Relaxed point defects in SrSc2Se4 (Pnma)

Each is one defect in a periodic cell, named by the atoms that it adds and removes. Nearby atoms may have rearranged, and its site needn't be the most stable one. Unless it was free, the lattice is the bulk crystal's, which may come from another functional.

One Se vacancy (Sc24Se47Sr12, charge +2), relaxed in r2SCAN+rVV10:
83
Lattice="0 -11.8197 0 -12.1824 0 0 0 0 -14.2757" pbc="T T T"
Se -4.57 -10.835 -13.893
Se -4.57 -6.892 -13.887
Se -4.57 -2.959 -13.888
Se -1.093 -10.834 -13.215
Se -1.093 -6.903 -13.141
Se -1.092 -2.943 -13.14
Sc -7.076 -10.834 -12.926
Sc -7.074 -6.882 -12.911
Sc -7.074 -2.966 -12.911
Sc -11.474 -8.876 -12.724
Sc -11.473 -4.923 -12.69
Sc -11.473 -0.969 -12.725
Se -9.693 -10.834 -12.021
Se -9.704 -6.89 -12.026
Se -9.703 -2.959 -12.028
Sr -3.204 -8.859 -11.901
Sr -3.201 -4.928 -11.857
Sr -3.204 -0.995 -11.901
Se -6.431 -8.858 -11.225
Se -6.422 -4.923 -11.205
Se -6.43 -0.988 -11.224
Se -0.321 -4.924 -10.183
Se -0.25 -8.944 -10.14
Se -0.252 -0.906 -10.141
Sr -9.204 -8.805 -9.676
Sr -9.205 -1.047 -9.675
Sr -9.275 -4.925 -9.568
Se -3.732 -10.835 -9.471
Se -3.61 -6.927 -9.401
Se -3.61 -2.926 -9.4
Sc -5.468 -8.825 -8.714
Sc -5.368 -4.925 -8.716
Sc -5.468 -1.025 -8.715
Sc -1.292 -10.834 -8.626
Sc -0.99 -6.904 -8.527
Sc -0.989 -2.942 -8.526
Se -7.367 -10.835 -8.179
Se -7.2 -6.87 -8.21
Se -7.2 -2.978 -8.21
Se -10.647 -6.954 -7.53
Se -10.647 -2.898 -7.528
Se -1.397 -8.941 -6.732
Se -1.488 -4.925 -6.745
Se -1.396 -0.908 -6.73
Se -4.998 -8.876 -6.107
Se -4.988 -4.926 -6.083
Se -4.999 -0.976 -6.107
Sc -11.146 -4.927 -5.807
Sc -6.797 -10.834 -5.565
Sc -6.787 -6.881 -5.569
Sc -6.788 -2.967 -5.57
Sc -11.195 -8.67 -5.546
Sc -11.195 -1.182 -5.544
Se -8.588 -8.867 -4.881
Se -8.561 -4.925 -4.859
Se -8.589 -0.982 -4.883
Sr -2.922 -10.835 -4.717
Sr -2.915 -6.899 -4.739
Sr -2.917 -2.951 -4.739
Se -11.766 -10.835 -4.124
Se -11.858 -6.79 -4.005
Se -11.861 -3.063 -4.006
Se -5.753 -10.836 -3.089
Se -5.746 -6.901 -3.095
Se -5.748 -2.954 -3.094
Sr -8.985 -10.833 -2.396
Sr -8.982 -6.882 -2.383
Sr -8.981 -2.963 -2.383
Se -2.46 -8.867 -2.297
Se -2.487 -4.926 -2.279
Se -2.46 -0.985 -2.297
Sc -0.696 -10.837 -1.575
Sc -0.753 -6.89 -1.488
Sc -0.754 -2.965 -1.488
Sc -5.09 -8.863 -1.402
Sc -5.097 -4.926 -1.4
Sc -5.091 -0.988 -1.402
Se -11.101 -8.854 -1.08
Se -11.101 -1 -1.081
Se -11.114 -4.927 -1.038
Se -7.596 -8.86 -0.417
Se -7.601 -4.924 -0.416
Se -7.596 -0.988 -0.416

One Sr vacancy (Sc24Se48Sr11, charge -2), relaxed in r2SCAN+rVV10:
83
Lattice="0 -11.8197 0 -12.1824 0 0 0 0 -14.2757" pbc="T T T"
Se -4.592 -10.837 -13.851
Se -4.588 -6.891 -13.859
Se -4.589 -2.963 -13.862
Se -1.091 -10.834 -13.242
Se -1.094 -6.885 -13.2
Se -1.093 -2.964 -13.2
Sc -7.095 -10.835 -12.892
Sc -7.09 -6.896 -12.897
Sc -7.09 -2.955 -12.895
Sc -11.492 -8.87 -12.712
Sc -11.484 -4.922 -12.696
Sc -11.493 -0.974 -12.712
Se -9.712 -10.835 -11.994
Se -9.709 -6.897 -11.995
Se -9.71 -2.953 -11.996
Sr -3.18 -8.872 -11.878
Sr -3.188 -4.929 -11.863
Sr -3.18 -0.986 -11.878
Se -6.45 -8.862 -11.201
Se -6.447 -4.925 -11.204
Se -6.45 -0.985 -11.202
Se -0.349 -8.868 -10.224
Se -0.347 -4.925 -10.205
Se -0.349 -0.983 -10.222
Sr -9.288 -4.925 -9.553
Sr -9.285 -8.865 -9.548
Sr -9.284 -0.988 -9.549
Se -3.626 -10.836 -9.448
Se -3.622 -6.899 -9.433
Se -3.621 -2.956 -9.433
Sc -5.393 -8.872 -8.686
Sc -5.384 -4.926 -8.701
Sc -5.392 -0.983 -8.688
Sc -1.02 -10.835 -8.488
Sc -0.998 -6.915 -8.495
Sc -0.997 -2.937 -8.494
Se -7.195 -10.836 -8.204
Se -7.194 -6.883 -8.226
Se -7.192 -2.967 -8.224
Se -10.665 -10.837 -7.564
Se -10.66 -6.888 -7.548
Se -10.66 -2.964 -7.55
Se -1.5 -8.875 -6.752
Se -1.5 -0.974 -6.752
Se -1.519 -4.926 -6.706
Se -4.989 -8.863 -6.093
Se -4.979 -4.926 -6.072
Se -4.989 -0.991 -6.095
Sc -11.199 -8.882 -5.758
Sc -11.187 -4.925 -5.75
Sc -11.2 -0.971 -5.757
Sc -6.699 -10.835 -5.553
Sc -6.768 -6.918 -5.593
Sc -6.769 -2.931 -5.589
Se -8.55 -8.864 -4.887
Se -8.558 -4.926 -4.867
Se -8.55 -0.984 -4.888
Sr -2.891 -7.044 -4.709
Sr -2.891 -2.807 -4.71
Se -11.754 -10.836 -4.063
Se -11.831 -6.902 -4.062
Se -11.831 -2.95 -4.062
Se -5.741 -6.903 -3.074
Se -5.741 -2.955 -3.073
Se -5.793 -10.836 -3.043
Sr -8.987 -10.834 -2.438
Sr -9.001 -6.902 -2.433
Sr -9.001 -2.944 -2.434
Se -2.472 -4.927 -2.305
Se -2.474 -8.847 -2.185
Se -2.473 -1.008 -2.184
Sc -0.751 -10.838 -1.667
Sc -0.715 -6.916 -1.566
Sc -0.716 -2.943 -1.566
Sc -5.08 -8.885 -1.404
Sc -5.078 -4.928 -1.396
Sc -5.082 -0.967 -1.405
Se -11.085 -8.87 -1.066
Se -11.086 -4.929 -1.058
Se -11.086 -0.986 -1.065
Se -7.606 -8.859 -0.403
Se -7.602 -4.924 -0.423
Se -7.606 -0.993 -0.401

One Sc vacancy (Sc23Se48Sr12, charge -3), relaxed in r2SCAN+rVV10:
83
Lattice="0 -11.8197 0 -12.1824 0 0 0 0 -14.2757" pbc="T T T"
Se -4.571 -6.902 -13.863
Se -4.573 -2.949 -13.864
Se -4.564 -10.836 -13.818
Se -1.097 -10.831 -13.224
Se -1.097 -6.895 -13.211
Se -1.097 -2.95 -13.209
Sc -7.086 -10.832 -12.888
Sc -7.075 -6.907 -12.902
Sc -7.075 -2.942 -12.9
Sc -11.483 -8.864 -12.714
Sc -11.483 -4.92 -12.698
Sc -11.484 -0.975 -12.715
Se -9.714 -10.834 -11.997
Se -9.714 -6.898 -11.993
Se -9.715 -2.947 -11.992
Sr -3.201 -4.928 -11.858
Sr -3.203 -8.864 -11.835
Sr -3.203 -0.989 -11.835
Se -6.424 -8.846 -11.217
Se -6.445 -4.924 -11.207
Se -6.425 -0.997 -11.219
Se -0.339 -8.872 -10.219
Se -0.352 -4.922 -10.222
Se -0.34 -0.977 -10.22
Sr -9.222 -8.891 -9.524
Sr -9.265 -4.924 -9.546
Sr -9.221 -0.959 -9.523
Se -3.598 -10.834 -9.403
Se -3.622 -6.898 -9.434
Se -3.621 -2.953 -9.434
Sc -5.38 -4.926 -8.684
Sc -5.435 -8.933 -8.607
Sc -5.431 -0.92 -8.612
Sc -0.979 -10.835 -8.491
Sc -1.014 -6.908 -8.522
Sc -1.013 -2.938 -8.52
Se -7.186 -10.834 -8.215
Se -7.194 -6.882 -8.219
Se -7.192 -2.965 -8.216
Se -10.679 -6.885 -7.567
Se -10.678 -2.964 -7.568
Se -10.651 -10.834 -7.539
Se -1.472 -8.864 -6.722
Se -1.511 -4.923 -6.746
Se -1.473 -0.982 -6.721
Se -4.959 -8.778 -6.07
Se -5.033 -4.924 -6.061
Se -4.963 -1.069 -6.073
Sc -11.095 -8.852 -5.719
Sc -11.157 -4.923 -5.749
Sc -11.094 -0.995 -5.719
Sc -6.794 -6.981 -5.568
Sc -6.796 -2.865 -5.564
Se -8.57 -4.925 -4.863
Sr -3.08 -10.834 -4.789
Se -8.617 -8.773 -4.834
Sr -2.94 -6.89 -4.759
Sr -2.94 -2.956 -4.76
Se -8.618 -1.07 -4.833
Se -11.841 -10.834 -4.073
Se -11.892 -6.87 -4.069
Se -11.894 -2.977 -4.069
Se -5.716 -10.833 -3.062
Se -5.743 -6.897 -3.05
Se -5.74 -2.958 -3.049
Sr -8.862 -10.831 -2.611
Sr -9.011 -6.891 -2.445
Sr -9.011 -2.953 -2.447
Se -2.465 -8.871 -2.291
Se -2.478 -4.925 -2.264
Se -2.464 -0.981 -2.291
Sc -0.685 -10.838 -1.607
Sc -0.705 -6.911 -1.586
Sc -0.705 -2.944 -1.584
Sc -5.097 -8.929 -1.411
Sc -5.096 -4.927 -1.384
Sc -5.097 -0.92 -1.415
Se -11.075 -8.872 -1.075
Se -11.095 -4.926 -1.061
Se -11.074 -0.98 -1.076
Se -7.61 -8.872 -0.417
Se -7.609 -4.923 -0.41
Se -7.608 -0.976 -0.416

One interstitial Se atom (Sc24Se49Sr12, charge -2), relaxed in r2SCAN+rVV10:
85
Lattice="0 -11.8197 0 -12.1824 0 0 0 0 -14.2757" pbc="T T T"
Se -4.504 -2.959 -14.046
Se -4.608 -10.823 -13.907
Se -4.607 -6.911 -13.908
Se -1.094 -10.824 -13.261
Se -1.095 -6.903 -13.257
Se -1.07 -2.954 -13.257
Sc -7.161 -10.796 -12.977
Sc -7.157 -6.93 -12.979
Sc -11.509 -8.862 -12.74
Sc -11.46 -4.91 -12.714
Sc -11.461 -0.996 -12.713
Sc -6.836 -2.954 -12.643
Se -9.779 -10.806 -12.039
Se -9.779 -6.921 -12.043
Sr -3.115 -4.994 -12.022
Se -9.687 -2.955 -12.009
Sr -3.113 -0.922 -12.027
Sr -3.209 -8.867 -11.886
Se -6.445 -8.865 -11.261
Se -6.744 -5.209 -11.169
Se -6.748 -0.702 -11.168
Se -4.763 -2.953 -10.731
Se -0.36 -8.866 -10.237
Se -0.402 -4.884 -10.222
Se -0.4 -1.027 -10.221
Sr -9.233 -8.864 -9.588
Se -3.608 -10.865 -9.482
Se -3.609 -6.87 -9.48
Sr -9.34 -4.939 -9.546
Sr -9.34 -0.972 -9.544
Sc -5.407 -8.866 -8.757
Sc -5.344 -4.791 -8.815
Sc -5.343 -1.12 -8.816
Sc -1.011 -10.836 -8.546
Sc -1.011 -6.895 -8.546
Sc -0.983 -2.956 -8.403
Se -7.173 -10.829 -8.223
Se -7.174 -6.9 -8.224
Se -7.272 -2.956 -8.192
Se -3.496 -2.957 -8.086
Se -10.657 -10.81 -7.573
Se -10.657 -6.922 -7.575
Se -10.644 -2.957 -7.501
Se -1.516 -8.865 -6.745
Se -1.399 -5.047 -6.651
Se -1.399 -0.865 -6.652
Se -4.996 -8.866 -6.115
Se -5.07 -4.999 -6.059
Se -5.071 -0.915 -6.06
Sc -11.179 -8.865 -5.777
Sc -11.123 -4.951 -5.736
Sc -11.122 -0.962 -5.736
Sc -6.818 -10.81 -5.611
Sc -6.819 -6.92 -5.613
Sc -6.788 -2.956 -5.594
Sr -2.938 -2.957 -4.891
Sr -2.945 -10.829 -4.75
Se -8.589 -8.865 -4.842
Sr -2.944 -6.902 -4.75
Se -8.55 -4.931 -4.839
Se -8.549 -0.98 -4.838
Se -11.803 -10.814 -4.062
Se -11.803 -6.918 -4.061
Se -11.807 -2.956 -4.078
Se -5.754 -10.814 -3.1
Se -5.756 -6.923 -3.099
Se -5.755 -2.957 -3.121
Sr -8.989 -10.856 -2.419
Sr -8.99 -6.871 -2.418
Sr -8.965 -2.953 -2.385
Se -2.475 -8.866 -2.31
Se -2.473 -4.928 -2.34
Se -2.473 -0.987 -2.34
Sc -0.701 -10.848 -1.612
Sc -0.701 -6.892 -1.61
Sc -0.712 -2.96 -1.634
Sc -5.094 -8.867 -1.422
Sc -5.131 -4.931 -1.437
Sc -5.131 -0.984 -1.434
Se -11.094 -8.868 -1.095
Se -11.091 -4.925 -1.085
Se -11.09 -0.991 -1.084
Se -7.639 -8.866 -0.503
Se -7.587 -4.885 -0.399
Se -7.586 -1.026 -0.397

One interstitial Sr atom (Sc24Se48Sr13, charge +2), relaxed in r2SCAN+rVV10:
85
Lattice="0 -11.8197 0 -12.1824 0 0 0 0 -14.2757" pbc="T T T"
Sr -9.68 -2.938 -14.259
Se -4.593 -10.822 -13.891
Se -4.597 -6.878 -13.892
Se -4.449 -2.939 -13.896
Se -1.164 -10.762 -13.204
Se -1.161 -6.926 -13.202
Se -0.963 -2.939 -13.188
Sc -7.086 -10.79 -12.899
Sc -7.087 -6.905 -12.895
Sc -11.481 -8.844 -12.684
Sc -6.782 -2.94 -12.733
Sc -11.617 -5.09 -12.53
Sc -11.622 -0.775 -12.534
Se -9.711 -10.817 -11.977
Se -9.712 -6.882 -11.976
Sr -3.246 -8.85 -11.851
Sr -3.186 -4.926 -11.844
Sr -3.18 -0.956 -11.846
Se -9.683 -2.937 -11.563
Se -6.45 -8.848 -11.21
Se -6.382 -4.977 -11.186
Se -6.383 -0.898 -11.187
Se -0.354 -8.849 -10.203
Se -0.396 -4.925 -10.146
Se -0.394 -0.955 -10.147
Sr -9.282 -8.849 -9.516
Se -3.606 -10.808 -9.409
Se -3.606 -6.894 -9.409
Sr -9.254 -4.958 -9.396
Se -3.611 -2.938 -9.424
Sr -9.253 -0.924 -9.395
Sc -5.374 -8.851 -8.704
Sc -5.344 -4.931 -8.696
Sc -5.347 -0.948 -8.695
Sc -1.018 -10.781 -8.487
Sc -1.018 -6.918 -8.487
Sc -1.033 -2.94 -8.468
Se -7.139 -2.941 -8.252
Se -7.161 -10.797 -8.207
Se -7.158 -6.898 -8.205
Se -10.694 -10.797 -7.521
Se -10.694 -6.905 -7.519
Se -10.703 -2.94 -7.519
Se -1.523 -8.85 -6.693
Se -1.532 -4.917 -6.711
Se -1.533 -0.961 -6.712
Se -4.979 -8.849 -6.074
Se -4.977 -4.93 -6.078
Se -4.977 -0.952 -6.076
Sc -11.219 -4.927 -5.757
Sc -11.221 -0.955 -5.757
Sc -11.186 -8.852 -5.724
Sc -6.706 -2.941 -5.678
Sc -6.779 -10.786 -5.585
Sc -6.78 -6.913 -5.583
Se -8.551 -4.949 -5.022
Se -8.551 -0.928 -5.026
Se -8.565 -8.849 -4.856
Sr -2.919 -10.818 -4.736
Sr -2.916 -6.879 -4.734
Sr -2.91 -2.941 -4.749
Se -11.849 -10.819 -4.044
Se -11.847 -6.881 -4.045
Se -11.816 -2.94 -4.036
Se -5.773 -10.829 -3.078
Se -5.773 -6.872 -3.072
Se -5.733 -2.94 -3.117
Sr -8.879 -2.935 -2.931
Sr -9.004 -10.818 -2.434
Sr -9.005 -6.872 -2.436
Se -2.535 -8.851 -2.298
Se -2.479 -4.914 -2.301
Se -2.48 -0.966 -2.303
Sc -0.766 -10.748 -1.59
Sc -0.764 -6.956 -1.589
Sc -0.788 -2.942 -1.588
Sc -5.142 -8.85 -1.388
Sc -5.054 -4.92 -1.43
Sc -5.055 -0.956 -1.431
Se -11.11 -8.85 -1.058
Se -11.187 -5.033 -1.075
Se -11.186 -0.846 -1.076
Se -7.647 -8.845 -0.41
Se -7.541 -4.865 -0.41
Se -7.542 -1.014 -0.41

One interstitial Sc atom (Sc25Se48Sr12, charge +3), relaxed in r2SCAN+rVV10:
85
Lattice="0 -11.8197 0 -12.1824 0 0 0 0 -14.2757" pbc="T T T"
Se -4.483 -10.832 -13.938
Se -4.591 -6.902 -13.893
Se -4.497 -2.974 -13.934
Sc -9.152 -0.989 -13.329
Se -1.202 -10.771 -13.223
Se -1.162 -6.901 -13.231
Se -1.202 -3.029 -13.221
Sc -7.107 -6.906 -12.95
Sc -6.83 -10.632 -12.925
Sc -6.852 -3.172 -12.916
Sc -11.565 -8.786 -12.689
Sc -11.566 -5.014 -12.692
Sc -11.989 -0.987 -12.548
Se -9.781 -10.801 -11.971
Se -9.735 -6.902 -12.001
Se -9.775 -3.005 -11.975
Sr -3.222 -8.842 -11.817
Sr -3.225 -4.966 -11.819
Sr -3.342 -0.996 -11.835
Se -6.656 -0.987 -11.355
Se -6.449 -8.805 -11.189
Se -6.447 -5.002 -11.192
Se -0.372 -8.884 -10.198
Se -0.37 -4.917 -10.2
Se -0.454 -0.995 -10.12
Sr -9.313 -8.846 -9.488
Sr -9.313 -4.958 -9.49
Se -3.68 -10.855 -9.431
Se -3.625 -6.904 -9.378
Se -3.678 -2.951 -9.43
Sr -9.347 -0.993 -9.428
Sc -5.389 -8.866 -8.667
Sc -5.388 -4.939 -8.672
Sc -5.456 -0.993 -8.705
Sc -1.072 -10.806 -8.46
Sc -1.007 -6.899 -8.513
Sc -1.072 -3.001 -8.46
Se -7.215 -10.835 -8.243
Se -7.195 -6.9 -8.219
Se -7.215 -2.97 -8.242
Se -10.723 -10.833 -7.535
Se -10.689 -6.902 -7.522
Se -10.722 -2.971 -7.536
Se -1.522 -8.856 -6.704
Se -1.521 -4.947 -6.7
Se -1.525 -0.993 -6.694
Se -4.998 -8.873 -6.072
Se -5.001 -4.933 -6.075
Se -5.003 -0.996 -6.118
Sc -11.182 -8.868 -5.734
Sc -11.183 -4.935 -5.734
Sc -11.19 -0.993 -5.744
Sc -6.784 -10.844 -5.611
Sc -6.797 -6.903 -5.6
Sc -6.789 -2.96 -5.608
Se -8.558 -8.869 -4.899
Se -8.558 -4.937 -4.899
Se -8.554 -0.989 -4.894
Sr -2.898 -10.835 -4.749
Sr -2.917 -6.901 -4.732
Sr -2.899 -2.972 -4.748
Se -11.799 -10.855 -4.021
Se -11.821 -6.901 -4.047
Se -11.8 -2.95 -4.019
Se -5.684 -10.845 -3.116
Se -5.747 -6.905 -3.098
Se -5.683 -2.961 -3.114
Sr -8.977 -10.804 -2.529
Sr -8.996 -6.9 -2.461
Sr -8.978 -2.996 -2.529
Se -2.45 -8.863 -2.287
Se -2.45 -4.946 -2.285
Se -2.315 -0.995 -2.317
Sc -0.683 -10.745 -1.579
Sc -0.675 -6.907 -1.587
Sc -0.686 -3.069 -1.578
Sc -4.832 -0.994 -1.547
Sc -5.059 -8.843 -1.44
Sc -5.06 -4.963 -1.439
Se -11.06 -8.87 -1.025
Se -11.062 -4.942 -1.027
Se -11.012 -0.995 -0.877
Se -7.336 -0.99 -0.65
Se -7.595 -8.884 -0.452
Se -7.596 -4.923 -0.449

Sr in place of one Sc atom (Sc23Se48Sr13, charge -1), relaxed in r2SCAN+rVV10:
84
Lattice="0 -11.8197 0 -12.1824 0 0 0 0 -14.2757" pbc="T T T"
Se -4.563 -6.889 -13.872
Se -4.563 -2.964 -13.873
Se -4.559 -10.837 -13.839
Se -1.083 -10.833 -13.21
Se -1.09 -6.896 -13.199
Se -1.089 -2.951 -13.2
Sc -7.07 -10.836 -12.887
Sc -7.071 -6.893 -12.901
Sc -7.071 -2.955 -12.9
Sc -11.473 -8.861 -12.707
Sc -11.478 -4.922 -12.694
Sc -11.473 -0.981 -12.706
Se -9.7 -10.834 -12.01
Se -9.702 -6.89 -12.007
Se -9.702 -2.959 -12.006
Sr -3.172 -8.867 -11.866
Sr -3.186 -4.929 -11.876
Sr -3.172 -0.989 -11.867
Se -6.392 -8.823 -11.252
Se -6.44 -4.923 -11.203
Se -6.391 -1.024 -11.249
Se -0.317 -8.868 -10.206
Se -0.336 -4.925 -10.215
Se -0.318 -0.982 -10.205
Sr -9.267 -8.855 -9.571
Sr -9.265 -0.997 -9.571
Sr -9.273 -4.927 -9.544
Se -3.562 -10.837 -9.414
Se -3.602 -6.883 -9.447
Se -3.604 -2.97 -9.447
Sc -5.365 -8.853 -8.726
Sc -5.391 -4.926 -8.709
Sc -5.364 -0.999 -8.725
Se -7.135 -10.834 -8.563
Sc -0.948 -10.835 -8.503
Sc -0.994 -6.897 -8.523
Sc -0.994 -2.954 -8.523
Se -7.194 -6.893 -8.211
Se -7.194 -2.956 -8.212
Se -10.586 -10.836 -7.496
Se -10.674 -6.893 -7.544
Se -10.674 -2.96 -7.543
Se -1.494 -8.867 -6.736
Se -1.519 -4.925 -6.746
Se -1.493 -0.982 -6.737
Se -4.936 -8.744 -6.129
Se -5.01 -4.927 -6.073
Se -4.934 -1.107 -6.131
Sr -7.014 -10.836 -5.697
Sc -11.182 -8.842 -5.718
Sc -11.187 -4.926 -5.746
Sc -11.181 -1.008 -5.717
Sc -6.803 -6.881 -5.554
Sc -6.8 -2.968 -5.555
Sr -2.977 -10.836 -4.756
Se -8.578 -4.923 -4.84
Se -8.698 -8.671 -4.715
Sr -2.909 -6.881 -4.732
Sr -2.91 -2.968 -4.732
Se -8.697 -1.18 -4.714
Se -11.86 -10.835 -4.06
Se -11.903 -6.864 -4.056
Se -11.903 -2.987 -4.058
Se -5.736 -6.897 -3.068
Se -5.736 -2.959 -3.066
Se -5.702 -10.837 -3.013
Sr -9.001 -10.834 -2.4
Se -2.473 -8.868 -2.283
Sr -9.019 -6.855 -2.346
Se -2.483 -4.927 -2.259
Sr -9.022 -2.991 -2.345
Se -2.473 -0.985 -2.281
Sc -0.711 -10.839 -1.58
Sc -0.72 -6.905 -1.568
Sc -0.72 -2.954 -1.569
Sc -5.09 -8.88 -1.383
Sc -5.09 -4.927 -1.391
Sc -5.091 -0.972 -1.384
Se -11.095 -8.866 -1.065
Se -11.112 -4.927 -1.05
Se -11.097 -0.989 -1.064
Se -7.604 -8.868 -0.402
Se -7.594 -4.923 -0.397
Se -7.604 -0.982 -0.404

Sc in place of one Sr atom (Sc25Se48Sr11, charge +1), relaxed in r2SCAN+rVV10:
84
Lattice="0 -11.8197 0 -12.1824 0 0 0 0 -14.2757" pbc="T T T"
Se -4.587 -6.889 -13.864
Se -4.587 -2.962 -13.864
Se -4.59 -10.835 -13.847
Se -1.082 -10.833 -13.221
Se -1.085 -6.882 -13.192
Se -1.083 -2.964 -13.192
Sc -7.106 -10.834 -12.913
Sc -7.087 -6.88 -12.895
Sc -7.087 -2.967 -12.894
Sc -11.464 -8.862 -12.756
Sc -11.464 -0.979 -12.755
Sc -11.464 -4.922 -12.724
Se -9.712 -10.833 -11.987
Se -9.702 -6.893 -11.992
Se -9.703 -2.955 -11.99
Sr -3.166 -8.85 -11.911
Sr -3.198 -4.927 -11.874
Sr -3.165 -1.003 -11.91
Se -6.418 -8.873 -11.205
Se -6.452 -4.922 -11.176
Se -6.417 -0.971 -11.204
Se -0.343 -8.824 -10.237
Se -0.365 -4.923 -10.206
Se -0.346 -1.025 -10.237
Sr -9.277 -8.85 -9.567
Sr -9.278 -0.998 -9.567
Sr -9.316 -4.925 -9.546
Se -3.632 -6.91 -9.409
Se -3.632 -2.942 -9.409
Se -3.592 -10.836 -9.219
Sc -5.494 -8.786 -8.752
Sc -5.493 -1.062 -8.752
Sc -5.388 -4.924 -8.702
Sc -0.726 -10.834 -8.634
Sc -1.013 -6.863 -8.53
Sc -1.012 -2.984 -8.529
Se -7.186 -10.834 -8.197
Se -7.217 -6.87 -8.163
Se -7.216 -2.976 -8.163
Se -10.562 -10.835 -7.523
Se -10.703 -6.908 -7.534
Se -10.703 -2.941 -7.533
Se -1.471 -8.943 -6.741
Se -1.549 -4.925 -6.717
Se -1.471 -0.906 -6.736
Sc -3.311 -10.835 -6.598
Se -4.993 -8.894 -6.075
Se -4.976 -4.926 -6.059
Se -4.995 -0.955 -6.073
Sc -11.226 -4.926 -5.751
Sc -11.125 -8.877 -5.692
Sc -11.124 -0.972 -5.692
Sc -6.848 -10.833 -5.505
Sc -6.805 -6.83 -5.525
Sc -6.806 -3.02 -5.526
Se -8.585 -4.925 -4.851
Se -8.539 -1.016 -4.85
Se -8.54 -8.832 -4.848
Sr -2.881 -6.997 -4.665
Sr -2.882 -2.854 -4.666
Se -11.747 -10.834 -4.057
Se -11.847 -6.906 -4.067
Se -11.846 -2.945 -4.068
Se -5.813 -10.837 -3.057
Se -5.743 -6.908 -3.082
Se -5.743 -2.947 -3.082
Sr -8.999 -10.832 -2.377
Sr -9.017 -6.893 -2.374
Sr -9.016 -2.952 -2.375
Se -2.479 -4.926 -2.294
Se -2.486 -8.857 -2.212
Se -2.485 -0.995 -2.215
Sc -0.775 -10.837 -1.649
Sc -0.736 -6.918 -1.553
Sc -0.735 -2.935 -1.554
Sc -5.082 -8.888 -1.399
Sc -5.073 -4.925 -1.389
Sc -5.082 -0.963 -1.399
Se -11.099 -8.869 -1.086
Se -11.102 -4.927 -1.069
Se -11.099 -0.984 -1.086
Se -7.605 -8.853 -0.389
Se -7.594 -4.923 -0.41
Se -7.605 -0.996 -0.389
